Relaxed point defects in BaP10 (Cmc21)

Each is one defect in a periodic cell, named by the atoms that it adds and removes. Nearby atoms may have rearranged, and its site needn't be the most stable one. Unless it was free, the lattice is the bulk crystal's, which may come from another functional.

One interstitial P atom (Ba6P61, charge -1), relaxed in r2SCAN:
67
Lattice="-9.7266 -6.4331 0 9.7266 -6.4331 0 0 0 12.1216" pbc="T T T"
Ba 0.041 -10.516 0.251
P -3.231 -8.865 0.905
P 3.213 -8.823 0.982
P -0.139 -2.59 1.032
P -8.079 -6.404 2.188
P -4.851 -6.247 2.261
P 8.159 -6.203 2.331
P -1.613 -6.148 2.303
P 1.627 -6.132 2.335
P 4.889 -6.094 2.33
P -6.423 -7.767 2.692
P -3.206 -7.643 2.71
P 3.263 -7.559 2.748
P 0.01 -7.595 2.763
P 6.488 -7.583 2.755
P -0.005 -1.319 2.79
P 1.685 -11.379 3.85
P -4.85 -4.879 4.038
P -1.606 -11.212 4.069
P -1.585 -4.804 4.1
P 1.623 -4.805 4.14
P 4.915 -4.792 4.154
P -6.459 -7.868 4.849
P -0.006 -7.8 4.907
P 6.575 -7.77 4.898
P 0.087 -12.079 5.183
P -6.48 -5.762 5.203
P 0.009 -5.693 5.328
P 6.547 -5.676 5.34
P -3.214 -5.57 5.389
P 3.267 -5.559 5.433
Ba 3.517 -8.788 5.977
Ba -3.349 -8.808 6.136
Ba 0.103 -2.376 6.333
P 0.875 -10.577 6.637
P 3.233 -4.085 7.048
P -3.182 -4.027 6.951
P -0.651 -9.881 7.976
P -8.29 -5.911 7.97
P 1.573 -6.853 8.354
P -1.717 -6.766 8.363
P 4.818 -6.833 8.443
P -4.98 -6.598 8.36
P 8.125 -6.732 8.562
P -0.038 -5.373 8.777
P 3.18 -5.374 8.81
P 6.41 -5.344 8.805
P -3.276 -5.245 8.769
P -6.452 -4.989 8.834
P -0.18 -11.593 9.278
P -1.734 -8.11 10.149
P -4.989 -7.997 10.125
P 1.48 -1.659 10.098
P 1.549 -8.161 10.177
P 4.815 -8.073 10.301
P -1.768 -1.643 10.331
P -0.058 -5.162 10.917
P 6.36 -5.018 10.94
P -6.533 -5.021 10.982
P -0.089 -7.272 11.346
P -6.653 -7.16 11.266
P -3.338 -7.309 11.47
P 3.128 -7.31 11.511
P 6.376 -7.092 11.495
P -0.038 -1.058 11.569
Ba 3.029 -3.978 12.039
Ba -3.304 -4.074 12.109

One interstitial P atom (Ba6P61, charge -3), loosely relaxed in r2SCAN:
67
Lattice="-9.7266 -6.4331 0 9.7266 -6.4331 0 0 0 12.1216" pbc="T T T"
Ba -3.237 -3.925 0.041
Ba -0.088 -10.47 0.11
Ba 3.353 -4.044 0.133
P -3.246 -8.924 0.877
P 3.156 -8.932 0.919
P 0.08 -2.492 0.919
P 6.469 -4.365 2.108
P 4.781 -6.229 2.235
P 8.164 -6.204 2.231
P -4.86 -6.188 2.273
P -1.627 -6.193 2.27
P -8.135 -6.278 2.368
P 1.646 -6.275 2.372
P -6.465 -7.68 2.702
P -3.244 -7.678 2.687
P -0.029 -7.683 2.698
P 6.482 -7.645 2.666
P 3.191 -7.799 2.787
P 0.039 -1.356 2.784
P -1.594 -11.232 3.873
P 4.842 -4.796 3.852
P -4.9 -4.903 4.096
P -1.584 -4.9 4.089
P 1.636 -11.407 4.19
P 1.606 -4.978 4.198
P -6.39 -7.947 4.842
P -0.114 -7.949 4.837
P 6.481 -7.7 4.809
P 6.481 -5.581 5.159
P -6.458 -5.854 5.336
P -0.03 -5.856 5.335
P -3.24 -5.619 5.364
P -0.012 -12.123 5.456
P 3.248 -5.694 5.465
Ba 3.204 -8.903 6.016
Ba 0.036 -2.471 6.009
Ba -3.247 -8.884 6.108
P -3.237 -4.048 6.885
P -0.001 -10.544 6.986
P 3.246 -4.113 6.989
P -4.868 -6.67 8.318
P -1.607 -6.675 8.317
P -8.109 -6.753 8.373
P 1.634 -6.758 8.373
P 4.856 -6.769 8.38
P 8.117 -6.767 8.375
P 6.488 -5.3 8.735
P -6.506 -5.245 8.746
P -3.236 -5.22 8.739
P 0.032 -5.248 8.74
P -0.004 -11.726 8.808
P 3.25 -5.293 8.813
P 1.577 -8.05 10.193
P 4.889 -8.029 10.23
P -4.809 -7.933 10.172
P -1.669 -7.931 10.172
P -1.648 -1.598 10.224
P 1.665 -1.613 10.193
P -6.499 -5.02 10.885
P 0.031 -5.017 10.878
P 6.489 -4.986 10.888
P -3.239 -6.949 11.301
P -6.451 -7.113 11.368
P -0.03 -7.108 11.366
P 6.486 -7.077 11.399
P 3.216 -7.323 11.529
P 0.023 -0.891 11.526

One interstitial P atom (Ba6P61, charge +2, atomic moments summing to 0.5 μB), loosely relaxed in r2SCAN:
67
Lattice="-9.7266 -6.4331 0 9.7266 -6.4331 0 0 0 12.1216" pbc="T T T"
Ba 0.37 -10.42 0.11
Ba 2.436 -3.971 0.127
P 5.58 -3.937 0.349
P -2.759 -8.742 0.753
P 3.3 -8.821 0.931
P -0.211 -2.351 0.942
P -4.877 -6.285 2.207
P -8.107 -6.222 2.303
P -1.621 -6.223 2.277
P 1.609 -6.232 2.367
P 4.872 -6.201 2.397
P 8.09 -6.111 2.381
P -6.512 -7.711 2.702
P -3.237 -7.705 2.687
P -0.004 -7.686 2.732
P 3.243 -7.656 2.77
P 6.508 -7.629 2.796
P -0.041 -1.166 2.757
P -4.873 -4.897 3.987
P 1.636 -11.298 4.092
P -1.602 -4.88 4.077
P -1.648 -11.253 4.196
P 1.595 -4.887 4.155
P 4.883 -4.833 4.172
P -6.473 -7.864 4.845
P -0.041 -7.889 4.872
P 6.488 -7.822 4.934
P -6.454 -5.757 5.248
P -0.032 -5.794 5.317
P -3.262 -5.614 5.336
P 0.017 -12.006 5.449
P 6.477 -5.725 5.403
P 3.244 -5.576 5.473
Ba -3.268 -8.868 6.056
Ba 3.265 -8.886 6.143
Ba -0.007 -2.437 6.089
P -3.29 -4.091 6.915
P 0.058 -10.432 6.992
P 3.218 -3.975 6.992
P -1.623 -6.77 8.223
P -4.876 -6.83 8.318
P -8.156 -6.735 8.36
P 1.666 -6.669 8.362
P 4.892 -6.482 8.536
P 8.046 -6.516 8.457
P -6.462 -5.345 8.724
P -3.257 -5.349 8.7
P -0.045 -5.282 8.672
P 0.059 -11.617 8.822
P 3.168 -5.121 8.849
P 6.502 -5.024 8.939
P -1.587 -8.116 10.011
P -4.91 -8.171 10.142
P 1.638 -7.997 10.164
P 1.593 -1.611 10.162
P -1.678 -1.506 10.239
P 4.877 -7.845 10.308
P -0.21 -5.092 10.808
P -6.408 -5.12 10.868
P 6.922 -5.022 11.152
P -3.212 -7.272 11.256
P -0.057 -7.174 11.292
P -6.48 -7.208 11.353
P -0.002 -0.82 11.509
P 3.183 -7.203 11.575
P 6.509 -7.14 11.565
Ba -3.297 -4.068 12.079

One interstitial P atom (Ba6P61, charge -2, atomic moments summing to 0.5 μB), loosely relaxed in r2SCAN:
67
Lattice="-9.7266 -6.4331 0 9.7266 -6.4331 0 0 0 12.1216" pbc="T T T"
Ba 3.243 -4.063 0.024
Ba -3.257 -3.95 0.042
Ba -0.046 -10.485 0.059
P 3.185 -8.913 0.915
P 0.046 -2.482 0.907
P -3.091 -8.96 0.955
P -3.221 -10.723 2.178
P -8.119 -6.286 2.336
P 1.642 -6.257 2.346
P -4.852 -6.195 2.273
P -1.62 -6.184 2.281
P 4.815 -6.164 2.272
P 8.172 -6.209 2.256
P -6.453 -7.694 2.694
P -3.224 -7.655 2.737
P -0.021 -7.681 2.688
P 6.479 -7.626 2.667
P 3.223 -7.745 2.754
P 0.038 -1.349 2.771
P -1.596 -11.282 3.992
P 4.839 -4.801 3.984
P 1.645 -11.387 4.139
P -4.89 -4.902 4.093
P -1.578 -4.893 4.102
P 1.614 -4.963 4.174
P -6.42 -7.929 4.836
P -0.069 -7.938 4.826
P 6.471 -7.75 4.81
P 6.474 -5.645 5.24
P -6.463 -5.831 5.32
P -0.012 -5.846 5.328
P 0.01 -12.102 5.443
P -3.234 -5.613 5.379
P 3.249 -5.689 5.466
Ba 3.24 -8.897 6.015
Ba 0.019 -2.477 6.015
Ba -3.248 -8.865 6.081
P -3.239 -4.044 6.899
P 0.011 -10.533 6.972
P 3.238 -4.107 6.985
P -4.872 -6.682 8.312
P -1.625 -6.689 8.332
P -8.117 -6.758 8.357
P 1.622 -6.77 8.366
P 4.86 -6.756 8.364
P 8.098 -6.754 8.358
P -6.509 -5.259 8.734
P 0.022 -5.265 8.731
P 6.48 -5.28 8.744
P -3.249 -5.233 8.745
P -0.008 -11.733 8.788
P 3.237 -5.306 8.799
P 1.557 -8.059 10.194
P 4.881 -8.031 10.201
P -4.836 -7.949 10.173
P -1.68 -7.934 10.197
P -1.658 -1.597 10.199
P 1.652 -1.618 10.18
P -6.515 -5.027 10.873
P 0.03 -5.017 10.87
P 6.48 -5.004 10.895
P -3.277 -6.97 11.31
P -6.474 -7.118 11.364
P -0.034 -7.102 11.378
P 6.475 -7.096 11.391
P 3.211 -7.336 11.502
P 0.005 -0.895 11.503

Ba in place of one P atom (Ba7P59, charge +1), loosely relaxed in r2SCAN:
66
Lattice="-9.7266 -6.4331 0 9.7266 -6.4331 0 0 0 12.1216" pbc="T T T"
Ba -3.237 -4.052 0.038
Ba 3.23 -4.052 0.047
Ba 0 -10.551 0.097
P -3.263 -8.885 0.913
P 3.253 -8.886 0.914
P -0.002 -2.519 1.02
P -8.122 -6.158 2.261
P -4.877 -6.164 2.26
P -1.623 -6.193 2.295
P 1.618 -6.197 2.3
P 4.871 -6.168 2.261
P 8.117 -6.162 2.258
P -0.005 -7.66 2.701
P -6.513 -7.604 2.673
P -3.268 -7.624 2.693
P 3.264 -7.628 2.695
P 6.507 -7.606 2.678
P -0.001 -1.172 2.745
P -1.596 -11.207 4.042
P 1.605 -11.206 4.047
P 4.878 -4.828 4.048
P -4.878 -4.833 4.052
P -1.599 -4.839 4.087
P 1.603 -4.848 4.093
P -6.575 -7.758 4.822
P -0.012 -7.815 4.844
P 6.568 -7.75 4.828
P 0.002 -11.927 5.343
P -6.519 -5.655 5.258
P -0.002 -5.722 5.309
P 6.523 -5.644 5.254
P -3.251 -5.569 5.372
P 3.26 -5.571 5.376
Ba -3.688 -8.766 5.865
Ba 3.688 -8.771 5.865
Ba -0.001 -2.292 6
P -3.221 -4.041 6.947
P 3.23 -4.044 6.951
Ba -0.007 -9.5 7.501
P -4.9 -6.735 8.346
P 4.9 -6.739 8.348
P -1.633 -6.68 8.39
P 1.633 -6.684 8.389
P -8.184 -6.815 8.465
P 8.187 -6.817 8.465
P -6.578 -5.331 8.782
P -3.298 -5.256 8.753
P 3.298 -5.26 8.757
P 6.581 -5.334 8.777
P 0.002 -5.231 8.822
P 0 -11.976 9.257
P -4.901 -8.08 10.146
P 4.896 -8.072 10.155
P -1.606 -8.023 10.174
P 1.599 -8.03 10.174
P -1.683 -1.764 10.258
P 1.675 -1.762 10.258
P -6.503 -5.095 10.921
P 6.515 -5.089 10.915
P 0.004 -5.075 10.966
P -6.479 -7.191 11.399
P -0.002 -7.173 11.403
P 6.478 -7.183 11.402
P -3.273 -7.357 11.469
P 3.261 -7.355 11.472
P -0.003 -1.02 11.521

Ba in place of one P atom (Ba7P59, charge +3), loosely relaxed in r2SCAN:
66
Lattice="-9.7266 -6.4331 0 9.7266 -6.4331 0 0 0 12.1216" pbc="T T T"
Ba -3.3 -4.074 0.106
Ba 3.282 -4.067 0.129
Ba -0.001 -10.237 0.339
P -3.302 -8.873 0.913
P 3.291 -8.875 0.909
P 0.018 -2.149 0.862
P -1.611 -6.234 2.33
P 1.607 -6.243 2.338
P -4.856 -6.13 2.284
P 4.853 -6.142 2.281
P -8.065 -5.973 2.262
P 8.062 -5.987 2.255
P -6.536 -7.521 2.63
P 6.532 -7.533 2.64
P 0.001 -0.948 2.623
P -3.287 -7.632 2.709
P 3.283 -7.641 2.711
P -0.007 -7.704 2.791
P -1.609 -11.168 4.145
P -1.591 -4.869 4.106
P 1.597 -4.879 4.112
P -4.883 -4.831 4.1
P 4.884 -4.827 4.087
P 1.625 -11.165 4.162
P -6.602 -7.788 4.765
P 6.599 -7.775 4.777
P -0.014 -7.837 4.939
P -6.502 -5.71 5.305
P 6.511 -5.691 5.295
P 0.002 -12 5.362
P -0.001 -5.737 5.355
P -3.246 -5.556 5.407
P 3.259 -5.556 5.408
Ba -3.698 -8.753 5.871
Ba 3.702 -8.755 5.879
Ba -0.001 -2.358 5.873
P -3.205 -4.01 6.964
P 3.214 -4.012 6.968
Ba -0.005 -9.613 7.661
P -8.132 -6.887 8.337
P 8.13 -6.887 8.349
P -4.89 -6.692 8.334
P 4.896 -6.69 8.344
P -1.623 -6.666 8.424
P 1.624 -6.668 8.422
P -6.61 -5.353 8.803
P 6.614 -5.346 8.811
P -3.29 -5.228 8.767
P 3.29 -5.229 8.772
P 0.001 -5.202 8.858
P 0.004 -12.286 9.48
P 1.774 -1.953 9.993
P -1.793 -1.945 10.011
P -4.86 -8.086 10.093
P 4.853 -8.073 10.112
P -1.606 -7.997 10.212
P 1.596 -7.998 10.212
P -6.705 -5.209 10.948
P 6.71 -5.192 10.955
P -0.001 -5.025 11.003
P -0.005 -1.137 11.011
P -6.536 -7.322 11.306
P 6.527 -7.303 11.323
P -0.005 -7.115 11.435
P -3.293 -7.33 11.481
P 3.273 -7.321 11.486

Ba in place of one P atom (Ba7P59, charge +5), relaxed in r2SCAN:
66
Lattice="-9.7266 -6.4331 0 9.7266 -6.4331 0 0 0 12.1216" pbc="T T T"
Ba 0.015 -10.359 0.156
Ba 3.768 -3.906 0.432
Ba -3.852 -3.889 0.536
P -0.056 -2.405 0.83
P 3.057 -8.76 0.915
P -3.027 -8.855 0.951
P -8.096 -6.342 2.349
P -4.905 -6.332 2.408
P 8.086 -6.27 2.351
P 4.859 -6.207 2.446
P 1.623 -6.134 2.371
P -1.647 -6.107 2.456
P -0.018 -7.607 2.65
P -0.032 -1.327 2.742
P -3.199 -7.666 2.766
P 6.446 -7.685 2.833
P 3.198 -7.631 2.762
P -6.494 -7.797 2.874
P 1.673 -11.352 4.076
P -1.681 -11.331 4.115
P -4.857 -4.97 4.178
P 1.6 -4.932 4.247
P 4.841 -4.917 4.295
P -1.577 -4.91 4.354
P 0.046 -8.174 4.732
P -6.486 -7.941 5.018
P 6.461 -7.918 4.967
P 0.052 -6.134 5.303
P 0.007 -11.94 5.416
P -6.508 -5.829 5.37
P 6.513 -5.824 5.418
P 3.197 -5.865 5.457
P -3.249 -5.662 5.563
Ba -0.09 -2.282 6.032
Ba -3.184 -8.923 6.065
Ba 3.414 -9.086 6.227
P 0.04 -10.348 6.929
P 2.525 -4.427 7.037
P -3.111 -4.081 7.086
P 0.42 -5.506 7.433
P -8.068 -6.576 8.338
P 8.106 -6.523 8.336
P 1.795 -7.128 8.395
P -1.674 -6.943 8.364
P -4.825 -6.632 8.444
P 4.886 -6.565 8.402
P 0.04 -11.535 8.749
P 3.093 -5.398 8.948
P -3.069 -5.317 8.872
P -6.439 -5.197 8.915
P 6.488 -5.139 8.947
P -0.023 -2.93 9.399
P -1.633 -8.247 10.004
P -4.831 -8.06 10.148
P 4.77 -8.023 10.108
P -1.459 -1.377 10.125
P 1.461 -1.41 10.145
P 1.435 -8.137 10.321
P -6.621 -5.209 11.091
P 6.615 -5.232 11.12
P -3.092 -7.385 11.449
P -6.434 -7.296 11.437
P 6.425 -7.344 11.377
P 3.105 -7.241 11.449
Ba -0.164 -5.476 11.436
P -0.005 -0.663 11.633

Ba in place of one P atom (Ba7P59, charge -1), loosely relaxed in r2SCAN:
66
Lattice="-9.7266 -6.4331 0 9.7266 -6.4331 0 0 0 12.1216" pbc="T T T"
Ba 3.412 -3.996 0.045
Ba -3.414 -3.995 0.053
P -0.002 -2.463 0.879
P -3.102 -8.767 0.962
P 3.104 -8.765 0.962
P -8.11 -6.18 2.213
P 8.111 -6.183 2.216
P -4.91 -6.204 2.307
P 4.914 -6.199 2.303
P -1.851 -5.745 2.263
P 1.854 -5.737 2.26
P 0.002 -1.183 2.645
Ba 0.002 -8.323 2.659
P -6.518 -7.641 2.735
P 6.515 -7.637 2.738
P -3.181 -7.453 2.716
P 3.184 -7.445 2.711
P -1.603 -11.279 4.011
P 1.611 -11.278 4.01
P -4.867 -4.81 4.073
P 4.877 -4.798 4.067
P -1.561 -4.854 4.219
P 1.568 -4.852 4.219
P -6.573 -7.777 4.881
P 6.564 -7.773 4.885
P 0.005 -12.116 5.283
P -6.494 -5.663 5.257
P 6.499 -5.656 5.255
P 0.006 -5.848 5.405
P -3.251 -5.512 5.467
P 3.262 -5.503 5.462
P 0.004 -7.944 5.713
Ba 0.002 -2.531 5.966
Ba -3.159 -8.795 6.18
Ba 3.181 -8.786 6.167
P 0.007 -10.615 6.875
P -3.302 -3.968 7.033
P 3.312 -3.965 7.033
P -8.06 -6.859 8.298
P 8.067 -6.858 8.295
P -4.815 -6.68 8.391
P 4.824 -6.681 8.388
P -1.665 -6.623 8.379
P 1.672 -6.628 8.374
P 0.003 -11.874 8.638
P -6.518 -5.316 8.733
P 6.527 -5.316 8.733
P 0.006 -5.2 8.778
P -3.28 -5.155 8.868
P 3.286 -5.159 8.865
P -1.679 -1.721 10.125
P 1.681 -1.717 10.128
P -4.855 -8.027 10.183
P -1.587 -7.975 10.161
P 1.589 -7.982 10.157
P 4.855 -8.026 10.181
P -6.559 -5.076 10.874
P 6.571 -5.079 10.875
P 0.013 -5.006 10.927
P -6.503 -7.166 11.354
P 6.504 -7.17 11.352
P 0.004 -7.089 11.415
P -0.001 -0.995 11.39
P -3.212 -7.262 11.48
P 3.211 -7.263 11.477
Ba -0.001 -10.659 11.646

Ba in place of one P atom (Ba7P59, charge +4, atomic moments summing to 0.5 μB), relaxed in r2SCAN:
66
Lattice="-9.7266 -6.4331 0 9.7266 -6.4331 0 0 0 12.1216" pbc="T T T"
Ba -3.31 -4.089 0.089
Ba 3.285 -4.081 0.138
Ba -0.006 -10.216 0.339
P 0.05 -2.238 0.831
P -3.319 -8.876 0.928
P 3.302 -8.882 0.92
P 8.059 -6.079 2.137
P -8.07 -6.047 2.158
P -1.602 -6.256 2.348
P 4.847 -6.168 2.287
P -4.851 -6.133 2.293
P 1.598 -6.271 2.359
P -6.518 -7.539 2.638
P 0.001 -1.015 2.582
P 3.279 -7.661 2.732
P -3.288 -7.637 2.728
P 6.516 -7.569 2.659
P -0.011 -7.727 2.845
P -1.656 -11.158 3.933
P 1.667 -11.164 3.981
P -1.595 -4.876 4.116
P 1.599 -4.891 4.123
P -4.874 -4.817 4.099
P 4.865 -4.819 4.071
P -6.646 -7.753 4.781
P 6.648 -7.735 4.804
P -0.018 -7.847 4.994
P -0.011 -11.754 5.186
P 6.546 -5.635 5.241
P -6.536 -5.666 5.273
P -0.003 -5.733 5.371
P -3.252 -5.553 5.421
P 3.264 -5.556 5.422
Ba -3.728 -8.743 5.918
Ba 3.731 -8.745 5.937
Ba -0.002 -2.395 5.953
P -3.194 -4.008 6.978
P 3.202 -4.009 6.976
Ba -0.012 -9.591 7.756
P -8.138 -6.859 8.346
P -4.889 -6.674 8.339
P 8.143 -6.861 8.373
P -1.624 -6.662 8.447
P 1.627 -6.664 8.442
P 4.902 -6.668 8.352
P -6.606 -5.343 8.821
P 6.618 -5.328 8.825
P -3.287 -5.218 8.787
P 3.291 -5.217 8.788
P 0.002 -5.197 8.873
P 0.016 -12.288 9.547
P -1.806 -1.953 9.998
P 1.779 -1.976 9.954
P -4.851 -8.094 10.08
P 4.854 -8.067 10.113
P -1.601 -7.982 10.243
P 1.594 -7.984 10.241
P -6.712 -5.232 10.967
P 6.716 -5.188 10.969
P -0.002 -5.006 11.013
P -0.002 -1.197 11.004
P -6.538 -7.353 11.287
P 6.528 -7.303 11.322
P -3.304 -7.335 11.494
P 3.28 -7.322 11.502
P -0.004 -7.09 11.465

Ba in place of one P atom (Ba7P59, charge +6, atomic moments summing to 0.5 μB), loosely relaxed in r2SCAN:
66
Lattice="-9.7266 -6.4331 0 9.7266 -6.4331 0 0 0 12.1216" pbc="T T T"
Ba -0.019 -10.386 0.204
Ba 3.751 -3.878 0.457
Ba -3.826 -3.879 0.579
P -0.056 -2.409 0.827
P 3.069 -8.801 0.933
P -3.042 -8.861 0.956
P -8.098 -6.345 2.353
P -4.908 -6.336 2.418
P 8.083 -6.263 2.352
P 4.852 -6.193 2.445
P 1.618 -6.135 2.358
P -1.652 -6.118 2.451
P -0.019 -7.613 2.642
P -0.039 -1.326 2.737
P -3.204 -7.673 2.773
P 6.44 -7.672 2.827
P 3.197 -7.622 2.756
P -6.498 -7.799 2.879
P 1.678 -11.351 4.08
P -1.691 -11.326 4.117
P -4.857 -4.985 4.196
P 1.593 -4.93 4.236
P 4.836 -4.913 4.305
P -1.585 -4.915 4.351
P 0.046 -8.186 4.723
P -6.494 -7.955 5.024
P 6.454 -7.921 4.959
P 0.045 -6.145 5.281
P 0.004 -11.912 5.419
P -6.515 -5.845 5.381
P 6.509 -5.83 5.423
P 3.182 -5.859 5.457
P -3.242 -5.684 5.564
Ba -0.094 -2.262 6.016
Ba -3.191 -8.936 6.076
Ba 3.424 -9.092 6.206
P 0.035 -10.316 6.93
P 2.496 -4.432 7.048
P -3.086 -4.093 7.08
P 0.421 -5.554 7.444
P -8.063 -6.538 8.339
P 8.122 -6.493 8.333
P 1.794 -7.112 8.414
P -1.658 -6.935 8.4
P -4.824 -6.615 8.448
P 4.914 -6.556 8.373
P 0.047 -11.499 8.753
P 3.109 -5.412 8.944
P -3.051 -5.314 8.875
P -6.429 -5.166 8.927
P 6.497 -5.124 8.955
P 0.002 -2.914 9.373
P -1.685 -8.271 10.007
P 4.809 -8.039 10.052
P -1.45 -1.373 10.108
P 1.466 -1.384 10.139
P -4.852 -8.04 10.15
P 1.465 -8.185 10.283
P -6.612 -5.177 11.102
P 6.602 -5.24 11.128
P 6.43 -7.354 11.363
P -6.444 -7.264 11.443
P 3.129 -7.341 11.421
Ba -0.165 -5.464 11.428
P -3.11 -7.392 11.455
P -0.011 -0.667 11.628

P in place of one Ba atom (Ba5P61, charge +1), loosely relaxed in r2SCAN:
66
Lattice="-9.7266 -6.4331 0 9.7266 -6.4331 0 0 0 12.1216" pbc="T T T"
Ba -3.277 -4.161 0.067
Ba 2.981 -3.945 0.26
P -0.063 -2.139 0.867
P -3.395 -8.899 0.996
P 3.378 -8.814 1.017
P 8.058 -5.906 2.248
P 4.839 -6.047 2.348
P -8.057 -5.919 2.26
P -1.608 -6.252 2.382
P 1.594 -6.236 2.408
P -4.854 -6.112 2.358
P -0.011 -0.88 2.613
P -6.554 -7.487 2.723
P 6.522 -7.454 2.671
P -0.002 -7.715 2.847
P -3.303 -7.642 2.768
P 3.308 -7.585 2.799
P -1.665 -11.119 4.143
P 1.68 -11.127 4.155
P -1.59 -4.875 4.158
P 1.599 -4.873 4.182
P -4.88 -4.788 4.169
P 4.887 -4.755 4.183
P 6.536 -7.763 4.807
P -6.538 -7.766 4.859
P 0.004 -7.839 5
P 6.51 -5.685 5.328
P -0.002 -11.89 5.402
P -6.498 -5.681 5.356
P -0.004 -5.737 5.417
P -3.249 -5.544 5.469
P 3.27 -5.527 5.491
Ba 0.049 -2.38 5.805
Ba -3.306 -8.769 6.062
Ba 3.316 -8.778 6.082
P -0.064 -10.429 7.068
P -3.212 -4.038 7.061
P 3.27 -3.985 7.057
P 8.043 -7.009 8.152
P -8.009 -6.785 8.287
P -4.85 -6.734 8.398
P 4.82 -6.682 8.446
P -1.598 -6.786 8.461
P 1.659 -6.701 8.504
P -0.077 -11.981 8.599
P 6.595 -5.397 8.573
P -3.219 -5.302 8.843
P -6.468 -5.248 8.792
P 3.247 -5.181 8.886
P -0.013 -5.315 8.954
P -1.659 -1.835 10.016
P 1.678 -1.618 10.098
P -1.592 -8.189 10.23
P -4.897 -8.092 10.182
P 1.672 -8.116 10.253
P 4.882 -7.978 10.285
P -0.485 -11.474 10.804
P 6.954 -5.151 10.757
P -6.574 -5.054 10.925
P -0.052 -5.247 11.106
P -0.066 -0.876 11.189
P 6.638 -7.266 11.337
P -6.501 -7.146 11.376
P -3.247 -7.419 11.523
P 0.013 -7.371 11.5
P 3.246 -7.268 11.606

P in place of one Ba atom (Ba5P61, charge -1), loosely relaxed in r2SCAN:
66
Lattice="-9.7266 -6.4331 0 9.7266 -6.4331 0 0 0 12.1216" pbc="T T T"
Ba -3.237 -4.162 0.013
Ba 3.038 -3.93 0.181
P -0.026 -2.328 0.881
P -3.328 -8.868 0.968
P 3.278 -8.828 0.996
P -8.115 -6.062 2.141
P 7.893 -6.173 2.276
P -4.893 -6.116 2.3
P -1.647 -6.149 2.335
P 1.596 -6.151 2.372
P 4.845 -6.192 2.392
P -0.052 -1.035 2.614
P -6.554 -7.551 2.679
P -3.3 -7.594 2.722
P -0.032 -7.605 2.748
P 3.209 -7.614 2.793
P 6.422 -7.684 2.896
P -1.704 -11.25 4.049
P 1.624 -11.172 3.959
P -4.903 -4.776 4.102
P -1.623 -4.803 4.134
P 1.59 -4.82 4.175
P 4.869 -4.814 4.166
P -6.548 -7.752 4.826
P -0.039 -7.785 4.895
P 6.418 -7.791 5.043
P 0.01 -11.978 5.237
P -6.559 -5.647 5.242
P -0.035 -5.696 5.366
P 6.491 -5.668 5.372
P -3.275 -5.539 5.421
P 3.237 -5.531 5.491
Ba 0.014 -2.333 5.948
Ba -3.226 -8.797 6.009
Ba 3.18 -8.819 6.135
P 0.014 -10.477 6.816
P -3.217 -4.065 7.043
P 3.243 -3.965 7.034
P -4.806 -6.802 8.347
P -8.05 -6.657 8.291
P 8.199 -6.675 8.264
P -1.551 -6.834 8.407
P 1.722 -6.706 8.487
P 4.959 -6.532 8.494
P 0.083 -11.595 8.657
P -6.376 -5.268 8.724
P -3.179 -5.371 8.793
P 0.021 -5.334 8.87
P 6.691 -5.214 8.861
P 3.27 -5.141 8.878
P -1.606 -1.729 9.983
P 1.666 -1.497 10.122
P -1.575 -8.208 10.201
P -4.895 -8.106 10.173
P 1.683 -8.114 10.238
P 4.873 -7.968 10.225
P -6.396 -5.003 10.851
P -0.033 -5.226 11.017
P 6.983 -5.237 11.104
P -0.102 -0.885 11.33
P 6.608 -7.366 11.377
P -6.46 -7.079 11.356
P -3.229 -7.402 11.475
P 0.015 -7.343 11.45
P -0.616 -11.676 11.635
P 3.253 -7.278 11.586

P in place of one Ba atom (Ba5P61, charge -3), loosely relaxed in r2SCAN:
66
Lattice="-9.7266 -6.4331 0 9.7266 -6.4331 0 0 0 12.1216" pbc="T T T"
P 0 -2.395 0.932
P -3.263 -8.821 0.964
P 3.253 -8.826 0.964
P -8.035 -6.128 2.236
P 8.017 -6.136 2.229
P -4.895 -6.145 2.335
P -1.635 -6.084 2.313
P 1.626 -6.087 2.31
P 4.889 -6.15 2.332
P -3.245 -7.565 2.728
P 3.236 -7.568 2.726
P -0.006 -7.539 2.688
P -0.006 -1.1 2.66
P -6.486 -7.634 2.8
P 6.473 -7.645 2.805
P -1.643 -11.277 4.068
P 1.644 -11.265 4.073
P -4.899 -4.807 4.132
P -1.608 -4.771 4.135
P 1.608 -4.775 4.132
P 4.9 -4.808 4.126
P -0.007 -7.762 4.834
P -6.438 -7.803 4.947
P 6.423 -7.807 4.951
P -6.507 -5.692 5.334
P 0.001 -5.674 5.327
P 6.505 -5.693 5.331
P 0.002 -11.996 5.372
P -3.243 -5.55 5.423
P 3.245 -5.552 5.418
Ba -3.183 -8.844 6.055
Ba 3.169 -8.843 6.051
Ba -0.001 -2.309 6.064
P -0.001 -10.463 6.931
P -3.218 -4.056 7.024
P 3.224 -4.06 7.021
P -4.862 -6.787 8.363
P -1.623 -6.813 8.4
P 1.615 -6.819 8.396
P 4.853 -6.797 8.358
P -8.136 -6.588 8.391
P 8.134 -6.604 8.376
P -0.001 -5.361 8.81
P -3.231 -5.339 8.79
P 3.224 -5.345 8.786
P -6.409 -5.233 8.777
P 6.402 -5.248 8.767
P -0.009 -11.518 8.86
P -1.697 -1.555 10.075
P 1.691 -1.531 10.107
P -1.622 -8.181 10.183
P 1.617 -8.189 10.179
P 4.893 -8.058 10.207
P -4.899 -8.049 10.217
P -6.342 -4.996 10.9
P 6.349 -5.014 10.887
P 0.004 -5.224 10.953
P 0 -7.344 11.399
P -6.481 -7.077 11.396
P 6.484 -7.099 11.38
P -3.218 -7.332 11.491
P 3.217 -7.339 11.485
P -0.006 -0.829 11.462
P -0.03 -11.774 11.907
Ba -3.191 -4.04 12.074
Ba 3.193 -4.046 12.067
